Relaxed surfaces of ReGe31Te8Se24 (R3m)

Miller indices refer to the conventional cell with roughly a = 15.9 Å, c = 21.1 Å. A slab's termination, or an adsorbate's site, needn't be the most stable one. Unless it was free, the lattice is the bulk crystal's, which may come from another functional.

A (10-11) slab (31 Ge, 1 Re, 24 Se and 8 Te atoms, net moment 1.2 μB), relaxed in r2SCAN+rVV10 with the first 16 atoms held:
64
Lattice="11.5979 0 0 -0.7918 11.5708 0 0 0 25.9584" pbc="T T F"
Ge 4.357 1.418 13.001
Ge 9.689 7.127 13.001
Ge 1.159 4.342 13.146
Ge 6.977 4.315 13.135
Ge 3.846 7.239 13.055
Ge 6.554 10.118 13.146
Ge 0.703 10.175 13.123
Re 9.889 1.596 13.168
Se 7.173 1.737 13.301
Se 0.796 1.776 13.337
Se 9.562 4.296 13.301
Se 3.742 4.599 13.305
Se 0.631 7.541 13.283
Se 6.473 7.524 13.305
Se 3.325 10.426 13.283
Se 9.089 10.655 13.337
Se 1.543 1.382 7.415
Ge 1.607 3.853 7.421
Ge 4.251 6.861 7.434
Se 1.003 7.178 7.44
Ge 7.072 9.704 7.421
Ge 1.129 9.777 7.403
Se 9.533 9.937 7.415
Se 3.713 10.08 7.44
Ge 4.633 1.119 7.482
Ge 7.469 3.856 7.452
Se 4.17 4.269 7.486
Ge 10.006 6.873 7.482
Se 6.832 7.119 7.486
Se 7.338 1.33 7.597
Se 9.98 4.159 7.597
Ge 1.636 1.291 9.849
Ge 9.63 9.851 9.849
Ge 1.283 7.06 9.927
Se 3.885 7.203 9.93
Ge 3.85 9.809 9.927
Se 4.295 1.405 10.017
Ge 4.262 4 9.984
Ge 7.106 7.045 9.984
Se 9.697 7.19 10.017
Ge 7.486 1.271 10.084
Ge 10.049 4.016 10.084
Te 0.816 10.069 10.141
Te 1.237 4.273 10.212
Te 7.035 4.261 10.199
Te 6.627 10.045 10.212
Se 10.003 1.49 10.64
Se 3.501 7.562 15.639
Se 3.841 1.789 15.66
Se 9.561 1.902 15.679
Se 9.284 7.616 15.66
Ge 6.987 1.607 15.829
Ge 1.325 1.847 15.751
Ge 3.903 4.364 15.813
Ge 9.68 4.491 15.829
Ge 0.944 7.394 15.788
Ge 6.719 7.379 15.813
Ge 3.493 10.124 15.788
Ge 9.053 10.123 15.751
Te 6.659 4.613 16.117
Te 0.629 10.244 16.059
Te 0.853 4.534 16.23
Te 6.341 10.41 16.23
Ge 11.152 0.416 17.151

A (10-11) slab (31 Ge, 1 Re, 24 Se and 8 Te atoms, net moment 1 μB), relaxed in r2SCAN+rVV10 with the first 32 atoms held:
64
Lattice="11.5979 0 0 -0.7918 11.5708 0 0 0 23.5456" pbc="T T F"
Ge 8.137 0.639 10.235
Ge 10.724 3.409 10.235
Ge 1.952 6.401 10.237
Ge 4.554 9.187 10.237
Ge 2.286 0.62 10.294
Ge 4.926 3.409 10.262
Ge 7.741 6.424 10.262
Ge 10.344 9.247 10.294
Te 1.519 9.413 10.449
Se 4.909 0.796 10.535
Te 1.906 3.624 10.458
Te 7.711 3.63 10.459
Se 4.546 6.586 10.516
Se 10.347 6.619 10.535
Te 7.32 9.422 10.458
Se 10.672 0.864 10.759
Ge 5.149 0.678 13.11
Ge 10.481 6.388 13.11
Ge 7.769 3.576 13.243
Ge 4.638 6.5 13.164
Ge 1.495 9.436 13.231
Re 10.681 0.856 13.277
Ge 1.951 3.602 13.254
Ge 7.346 9.378 13.254
Se 1.588 1.036 13.445
Se 7.965 0.998 13.409
Se 10.354 3.557 13.409
Se 4.533 3.859 13.413
Se 1.423 6.802 13.391
Se 7.265 6.784 13.413
Se 4.117 9.687 13.391
Se 9.881 9.916 13.445
Se 2.042 0.752 7.739
Se 7.864 0.763 7.714
Ge 2.196 3.357 7.682
Ge 8.006 3.355 7.684
Se 4.771 3.679 7.714
Se 10.582 3.673 7.714
Se 1.657 6.553 7.692
Se 7.461 6.56 7.714
Ge 1.804 9.147 7.663
Ge 7.607 9.151 7.682
Se 4.382 9.47 7.692
Se 10.196 9.482 7.739
Ge 5.263 0.478 7.88
Ge 4.888 6.267 7.869
Ge 10.688 6.287 7.88
Ge 11.098 0.467 7.982
Se 4.656 1.046 15.787
Se 10.473 1.051 15.774
Se 4.258 6.855 15.847
Se 10.08 6.854 15.787
Ge 2.133 0.874 15.943
Ge 4.691 3.566 15.941
Ge 7.569 6.647 15.941
Ge 1.74 6.663 15.938
Ge 4.277 9.38 15.938
Ge 10.08 9.383 15.943
Ge 7.918 0.849 15.955
Ge 10.499 3.614 15.955
Te 1.632 3.907 16.208
Te 7.442 3.881 16.173
Te 1.221 9.691 16.173
Te 7.019 9.675 16.208
